Computed properties of Cs3Cu2AuZr3N6 (C222)

Cs3Cu2AuZr3N6 was modelled from RbCuTiN2 (P-4m2; itself a randomly generated crystal) by replacing Rb by Cs, then replacing Ti by Zr, then replacing 33.3% of the Cu by Au in an ordered pattern.

We optimised the atoms and lattice with plane-wave PBEsol in Quantum ESPRESSO, keeping the symmetry. We then ran SCAN (VASP) on the result. For comparison we relaxed it with the machine-learned potential MACE-MPA-0.

Computing times, on virtual CPUs of a shared server
Method | k-points | One run
PBEsol (Quantum ESPRESSO) | 7×5×7 | 4.7 min on 16 CPUs
SCAN (VASP) | 7×5×7 | not given
MACE-MPA-0 | n/a | under 1 s on 1 CPU
One run is the wall time to compute the 15-atom cell from scratch, at fixed geometry with those k-points, plus any analysis of its bands, orbitals and charges, which differs between methods.

A machine-learned potential finds that this structure, once disturbed, distorts and gains at least 84 meV per atom.

data_Cs3Cu2AuZr3N6
_symmetry_space_group_name_H-M 'C222'
_symmetry_Int_Tables_number 21
_cell_length_a 5.419
_cell_length_b 16.235
_cell_length_c 6.795
_cell_angle_alpha 90
_cell_angle_beta 90
_cell_angle_gamma 90
loop_
_atom_site_label
_atom_site_fract_x
_atom_site_fract_y
_atom_site_fract_z
N1 0.2674 0.0896 0.6482
N2 0.25 0.25 0.3596
Zr1 0 0.5 0.5
Zr2 0 0.169 0.5
Au1 0 0 0.5
Cu1 0 0.3328 0.5
Cs1 0 0 0
Cs2 0 0.3309 0

Method | Band gap (eV) | Formation energy (eV/atom) | Volume per atom (Å³)
PBEsol | 0.24 | −0.553 | 19.93
MACE-MPA-0 | n/a | −0.413 | 21.09
SCAN | 0.44 | n/a | n/a

At 0 K, MACE-MPA-0 finds it unstable, with imaginary vibration at the zone centre (down to 60i cm⁻¹).